Relaxed structures: I4/mmm Sr4As2O(001) on P63/mmc WSe2(0001)

5 cells of Sr4As2O(001) on 12 of WSe2(0001), with [1-10] along [11-20]; the film is strained by +0.2% and −3.6% in the plane and +1.0% along its normal. The learned potential PET-MAD placed the film on the substrate, for up to three pairs of terminations. DFT then relaxed up to 6 Å on each side of the interface, with the rest of the substrate held and the rest of the film rigid, and the same atoms of each slab alone.

The interface (30 As, 15 O, 96 Se, 60 Sr and 48 W atoms), relaxed in r2SCAN+rVV10:
249
Lattice="6.5986 0 0 -3.2993 17.1438 0 0 0 61.44" pbc="T T F"
Se 1.656 0.946 6.541
Se 4.955 0.946 6.541
Se 0.006 3.803 6.541
Se 3.306 3.803 6.541
Se 1.656 6.66 6.541
Se 4.955 6.66 6.541
Se 0.006 9.517 6.541
Se 3.306 9.517 6.541
Se -1.643 12.375 6.541
Se 1.656 12.375 6.541
Se 0.006 15.232 6.541
Se 3.306 15.232 6.541
W 0.004 1.898 8.204
W 3.303 1.898 8.204
W 1.653 4.755 8.204
W 4.953 4.755 8.204
W 0.004 7.613 8.204
W 3.303 7.613 8.204
W -1.646 10.47 8.204
W 1.653 10.47 8.204
W 0.004 13.327 8.204
W 3.303 13.327 8.204
W -1.646 16.185 8.204
W 1.653 16.185 8.204
Se 1.653 0.945 9.865
Se 4.953 0.945 9.865
Se 0.004 3.802 9.865
Se 3.303 3.802 9.865
Se 1.653 6.66 9.865
Se 4.953 6.66 9.865
Se 0.004 9.517 9.865
Se 3.303 9.517 9.865
Se -1.646 12.374 9.865
Se 1.654 12.374 9.865
Se 0.004 15.232 9.865
Se 3.303 15.232 9.865
Se 0 1.905 13.181
Se 3.299 1.905 13.181
Se 1.65 4.762 13.181
Se 4.949 4.762 13.181
Se 0 7.619 13.181
Se 3.299 7.619 13.181
Se -1.65 10.477 13.181
Se 1.65 10.477 13.181
Se 0 13.334 13.181
Se 3.299 13.334 13.181
Se -1.65 16.191 13.181
Se 1.65 16.191 13.181
W 1.65 0.952 14.847
W 4.949 0.952 14.847
W 0 3.81 14.847
W 3.299 3.81 14.847
W 1.65 6.667 14.847
W 4.949 6.667 14.847
W 0 9.524 14.847
W 3.299 9.524 14.847
W -1.65 12.382 14.847
W 1.65 12.382 14.847
W 0 15.239 14.847
W 3.299 15.239 14.847
Se 0 1.905 16.513
Se 3.299 1.905 16.513
Se 1.65 4.762 16.513
Se 4.949 4.762 16.513
Se 0 7.619 16.513
Se 3.299 7.619 16.513
Se -1.65 10.477 16.513
Se 1.65 10.477 16.513
Se 0 13.334 16.513
Se 3.299 13.334 16.513
Se -1.65 16.191 16.513
Se 1.65 16.191 16.513
Se 1.65 0.952 19.723
Se 4.949 0.952 19.723
Se 0 3.81 19.723
Se 3.299 3.81 19.723
Se 1.65 6.667 19.723
Se 4.949 6.667 19.723
Se 0 9.524 19.723
Se 3.299 9.524 19.723
Se -1.65 12.382 19.723
Se 1.65 12.382 19.723
Se 0 15.239 19.723
Se 3.299 15.239 19.723
W 0 1.905 21.389
W 3.299 1.905 21.389
W 1.65 4.762 21.389
W 4.949 4.762 21.389
W 0 7.619 21.389
W 3.299 7.619 21.389
W -1.65 10.477 21.389
W 1.65 10.477 21.389
W 0 13.334 21.389
W 3.299 13.334 21.389
W -1.65 16.191 21.389
W 1.65 16.191 21.389
Se 1.65 0.952 23.055
Se 4.949 0.952 23.055
Se 0 3.81 23.055
Se 3.299 3.81 23.055
Se 1.65 6.667 23.055
Se 4.949 6.667 23.055
Se 0 9.524 23.055
Se 3.299 9.524 23.055
Se -1.65 12.382 23.055
Se 1.65 12.382 23.055
Se 0 15.239 23.055
Se 3.299 15.239 23.055
Se 3.311 1.9 26.349
Se 1.662 10.436 26.334
Se 0.009 13.308 26.319
Se 3.316 13.308 26.32
Se -1.637 16.185 26.339
Se 1.662 16.181 26.295
Se 0.014 1.9 26.351
Se 1.662 4.746 26.384
Se 4.962 4.751 26.375
Se 0.01 7.589 26.382
Se 3.316 7.59 26.383
Se -1.637 10.446 26.368
W 1.663 0.95 28.016
W 4.961 0.914 27.996
W 0.002 3.787 28.04
W 3.323 3.786 28.04
W 1.663 6.651 28.047
W 0.033 9.506 28.03
W 3.292 9.506 28.031
W -1.635 12.378 28.008
W 1.662 12.352 27.978
W 0.043 15.218 27.977
W 3.281 15.22 27.978
W 4.962 6.64 28.06
Se -1.637 16.15 29.626
Se 0 1.864 29.695
Se 3.325 1.865 29.696
Se 1.663 4.722 29.707
Se 4.961 4.735 29.73
Se 0.01 7.611 29.728
Se 3.316 7.611 29.728
Se -1.637 10.481 29.673
Se 1.662 10.478 29.697
Se 0.023 13.326 29.663
Se 3.303 13.325 29.662
Se 1.662 16.166 29.671
Sr 1.697 6.329 32.588
Sr 4.997 2.831 32.704
Sr 1.696 13.063 32.696
Sr -1.6 9.604 32.78
Sr -1.601 16.623 32.777
As 1.698 2.863 33.294
As 4.998 6.264 33.309
As 1.699 9.614 33.31
As -1.602 13.088 33.291
As 1.699 16.584 33.299
O 1.698 13.107 35.315
O 4.997 2.831 35.448
O -1.601 9.676 35.42
O -1.601 16.547 35.364
Sr 0.049 1.127 35.538
Sr 3.348 1.126 35.538
Sr 0.052 4.551 35.514
Sr 3.344 4.551 35.513
Sr 0.049 11.391 35.508
Sr 3.347 11.391 35.506
Sr 0.049 14.823 35.479
Sr 3.348 14.822 35.478
Sr 0.051 7.953 35.561
Sr 3.346 7.952 35.561
O 1.698 6.255 35.689
As 1.699 2.825 37.792
As 4.998 6.254 37.792
As 1.699 9.683 37.792
As -1.6 13.111 37.792
As 1.699 16.54 37.792
Sr 4.996 2.827 38.402
Sr 1.697 6.255 38.402
Sr -1.602 9.684 38.402
Sr 1.697 13.113 38.402
Sr -1.602 16.542 38.402
Sr 1.696 2.827 40.921
Sr 4.995 6.256 40.921
Sr 1.696 9.684 40.921
Sr -1.603 13.113 40.921
Sr 1.696 16.542 40.921
As 4.995 2.825 41.532
As 1.696 6.254 41.532
As -1.603 9.683 41.532
As 1.696 13.111 41.532
As -1.603 16.54 41.532
Sr 0.048 1.112 43.777
Sr 3.347 1.112 43.778
O 1.697 2.827 43.776
Sr 0.048 4.541 43.778
Sr 3.347 4.54 43.777
O 4.997 6.256 43.776
Sr 0.048 7.969 43.777
Sr 3.347 7.97 43.778
O 1.697 9.685 43.776
Sr 0.048 11.398 43.778
Sr 3.347 11.398 43.777
O -1.602 13.114 43.776
Sr 0.048 14.827 43.777
Sr 3.347 14.827 43.778
O 1.697 16.542 43.776
As 4.998 2.825 46.023
As 1.699 6.254 46.023
As -1.6 9.683 46.023
As 1.699 13.111 46.023
As -1.6 16.54 46.023
Sr 1.697 2.827 46.632
Sr 4.996 6.255 46.632
Sr 1.697 9.684 46.632
Sr -1.602 13.113 46.632
Sr 1.697 16.542 46.632
Sr 4.995 2.827 49.152
Sr 1.696 6.256 49.152
Sr -1.603 9.684 49.152
Sr 1.696 13.113 49.152
Sr -1.603 16.542 49.152
As 1.696 2.825 49.763
As 4.995 6.254 49.763
As 1.696 9.683 49.763
As -1.603 13.111 49.763
As 1.696 16.54 49.763
Sr 0.047 1.113 52.05
Sr 3.346 1.111 52.051
Sr 0.047 4.54 52.051
Sr 3.346 4.541 52.05
Sr 0.047 7.97 52.05
Sr 3.346 7.968 52.051
Sr 0.047 11.397 52.051
Sr 3.346 11.399 52.05
Sr 0.047 14.827 52.05
Sr 3.346 14.826 52.051
O 4.995 2.825 52.197
O 1.696 6.254 52.197
O -1.603 9.682 52.197
O 1.696 13.111 52.197
O -1.603 16.54 52.197
As 1.697 2.817 54.269
As 4.996 6.245 54.269
As 1.697 9.674 54.269
As -1.602 13.103 54.269
As 1.697 16.532 54.269
Sr 4.994 2.838 54.813
Sr 1.695 6.267 54.813
Sr -1.605 9.695 54.813
Sr 1.695 13.124 54.813
Sr -1.605 16.553 54.813

The strained slab of I4/mmm Sr4As2O(001) alone (30 As, 15 O and 60 Sr atoms), relaxed in r2SCAN+rVV10:
105
Lattice="6.5986 0 0 -3.2993 17.1438 0 0 0 35.84" pbc="T T F"
Sr 4.998 2.831 6.902
Sr 1.699 6.259 6.902
Sr -1.6 9.689 6.903
Sr 1.699 13.12 6.904
Sr -1.6 16.541 6.904
As 1.699 2.825 7.421
As 4.998 6.254 7.421
As 1.699 9.684 7.422
As -1.6 13.113 7.423
As 1.699 16.537 7.422
O 4.998 2.827 9.484
O 1.699 6.256 9.485
O -1.6 9.684 9.486
O 1.699 13.113 9.494
O -1.6 16.542 9.491
Sr 0.05 1.113 9.639
Sr 3.35 1.111 9.639
Sr 0.049 4.541 9.639
Sr 3.347 4.54 9.639
Sr 0.05 7.97 9.639
Sr 3.35 7.968 9.639
Sr 0.05 11.398 9.64
Sr 3.348 11.398 9.641
Sr 0.049 14.827 9.644
Sr 3.349 14.827 9.644
As 1.699 2.826 11.936
As 4.998 6.255 11.936
As 1.699 9.683 11.936
As -1.6 13.112 11.936
As 1.699 16.541 11.936
Sr 4.996 2.827 12.546
Sr 1.697 6.256 12.546
Sr -1.602 9.685 12.546
Sr 1.697 13.114 12.546
Sr -1.602 16.542 12.546
Sr 1.696 2.827 15.065
Sr 4.995 6.256 15.065
Sr 1.696 9.685 15.065
Sr -1.603 13.114 15.065
Sr 1.696 16.542 15.065
As 4.995 2.826 15.676
As 1.696 6.254 15.676
As -1.603 9.683 15.676
As 1.696 13.112 15.676
As -1.603 16.541 15.676
Sr 0.048 1.112 17.921
Sr 3.347 1.113 17.922
O 1.697 2.828 17.92
Sr 0.048 4.541 17.922
Sr 3.347 4.541 17.921
O 4.997 6.257 17.92
Sr 0.048 7.97 17.921
Sr 3.347 7.97 17.922
O 1.697 9.685 17.92
Sr 0.048 11.399 17.922
Sr 3.347 11.399 17.921
O -1.602 13.114 17.92
Sr 0.048 14.827 17.921
Sr 3.347 14.828 17.922
O 1.697 16.543 17.92
As 4.998 2.826 20.167
As 1.699 6.255 20.167
As -1.6 9.683 20.167
As 1.699 13.112 20.167
As -1.6 16.541 20.167
Sr 1.697 2.827 20.776
Sr 4.996 6.256 20.776
Sr 1.697 9.685 20.776
Sr -1.602 13.114 20.776
Sr 1.697 16.542 20.776
Sr 4.995 2.827 23.296
Sr 1.696 6.256 23.296
Sr -1.603 9.685 23.296
Sr 1.696 13.114 23.296
Sr -1.603 16.542 23.296
As 1.696 2.826 23.907
As 4.995 6.254 23.907
As 1.696 9.683 23.907
As -1.603 13.112 23.907
As 1.696 16.541 23.907
Sr 0.047 1.113 26.195
Sr 3.346 1.112 26.195
Sr 0.047 4.54 26.195
Sr 3.346 4.542 26.195
Sr 0.047 7.971 26.195
Sr 3.346 7.969 26.195
Sr 0.047 11.398 26.195
Sr 3.346 11.399 26.195
Sr 0.047 14.828 26.195
Sr 3.346 14.827 26.195
O 4.995 2.826 26.341
O 1.696 6.254 26.341
O -1.603 9.683 26.341
O 1.696 13.112 26.341
O -1.603 16.541 26.341
As 1.697 2.817 28.413
As 4.996 6.246 28.413
As 1.697 9.675 28.413
As -1.602 13.104 28.413
As 1.697 16.532 28.413
Sr 4.994 2.838 28.957
Sr 1.695 6.267 28.957
Sr -1.605 9.696 28.957
Sr 1.695 13.125 28.957
Sr -1.605 16.553 28.957
